Relaxed crystal structures

YNi9Si3 (C2/m), relaxed in r2SCAN:
{"group": "C2/m", "cell": {"a": 4.738, "b": 11.479, "c": 6.037, "beta": 111.21}, "sites": [["Y", "2a", 0, 0, 0], ["Ni", "2c", 0, 0, 0.5], ["Ni", "8j", 0.1028, 0.386, 0.2244], ["Ni", "8j", 0.1581, 0.1775, 0.344], ["Si", "2d", 0, 0.5, 0.5], ["Si", "4e", 0.25, 0.25, 0]]}

HeZr3Ni6Si6 (P-1), no spin, relaxed in r2SCAN:
{"group": "P-1", "cell": {"a": 5.383, "b": 8.6, "c": 5.528, "alpha": 118, "beta": 90.3, "gamma": 71.38}, "sites": [["He", "1a", 0, 0, 0], ["Zr", "2i", 0.1782, 0.1813, -0.0046], ["Zr", "1e", 0.5, 0.5, 0], ["Ni", "2i", 0.9163, 0.1683, 0.5059], ["Ni", "2i", 0.2394, 0.508, 0.5105], ["Ni", "2i", 0.5879, 0.8344, 0.5185], ["Si", "2i", 0.3068, 0.907, 0.2564], ["Si", "2i", 0.6083, 0.2622, 0.2519], ["Si", "2i", 0.9591, 0.5815, 0.2429]]}

ZrFe2Si2 (I4/mmm), relaxed in r2SCAN:
{"group": "I4/mmm", "cell": {"a": 3.676, "c": 10.563}, "sites": [["Zr", "2a", 0, 0, 0], ["Fe", "4d", 0, 0.5, 0.25], ["Si", "4e", 0, 0, 0.3912]]}

ZrFe2Si2 (I4/mmm), no spin, relaxed in r2SCAN:
{"group": "I4/mmm", "cell": {"a": 3.845, "c": 9.178}, "sites": [["Zr", "2a", 0, 0, 0], ["Fe", "4d", 0, 0.5, 0.25], ["Si", "4e", 0, 0, 0.3695]]}

HeTi6Si12 (C222), no spin, relaxed in r2SCAN:
{"group": "C222", "cell": {"a": 4.816, "b": 8.24, "c": 13.236}, "sites": [["He", "2a", 0, 0, 0], ["Ti", "4i", 0, 0, 0.2513], ["Ti", "4k", 0.25, 0.25, 0.4183], ["Ti", "4k", 0.25, 0.25, 0.9138], ["Si", "8l", 0.0074, 0.3327, 0.7442], ["Si", "8l", 0.2085, 0.4078, 0.0968], ["Si", "8l", 0.2417, 0.4216, 0.5825]]}

TiSi2 (P6422), no spin, relaxed in r2SCAN:
{"group": "P6_422", "cell": {"a": 4.706, "c": 6.559}, "sites": [["Ti", "3c", 0.5, 0, 0], ["Si", "6i", 0.1616, 0.3232, 0]]}

HeTi4Ni6Si2 (Cm), no spin, relaxed in r2SCAN:
{"group": "Cm", "cell": {"a": 8.45, "b": 4.831, "c": 7.577, "beta": 91}, "sites": [["He", "2a", 0, 0, 0], ["Ti", "2a", 0.1593, 0, 0.5062], ["Ti", "2a", 0.1777, 0, 0.1337], ["Ti", "2a", 0.7913, 0, 0.998], ["Ti", "2a", 0.8325, 0, 0.6067], ["Ni", "2a", 0.3354, 0, 0.8042], ["Ni", "2a", 0.6588, 0, 0.307], ["Ni", "4b", 0.0929, 0.2529, 0.7862], ["Ni", "4b", 0.4049, 0.2545, 0.3066], ["Si", "2a", 0.4876, 0, 0.0573], ["Si", "2a", 0.4911, 0, 0.5496]]}

V5W5Si6 (Cm), relaxed in r2SCAN:
{"group": "Cm", "cell": {"a": 13.353, "b": 4.903, "c": 9.426, "beta": 134.81}, "sites": [["V", "2a", 0, 0, 0], ["V", "2a", 0.0515, 0, 0.55], ["V", "2a", 0.3494, 0, 0.696], ["V", "2a", 0.4981, 0, 0.1431], ["V", "2a", 0.5507, 0, 0.6965], ["W", "2a", 0.1995, 0, 0.9951], ["W", "2a", 0.7007, 0, 0.5479], ["W", "2a", 0.8497, 0, 0.145], ["W", "4b", 0.2753, 0.2499, 0.3477], ["Si", "2a", 0.1067, 0, 0.3489], ["Si", "2a", 0.4464, 0, 0.3502], ["Si", "2a", 0.6003, 0, 0.0045], ["Si", "2a", 0.9455, 0, 0.6859], ["Si", "4b", 0.276, 0.2482, 0.8449]]}
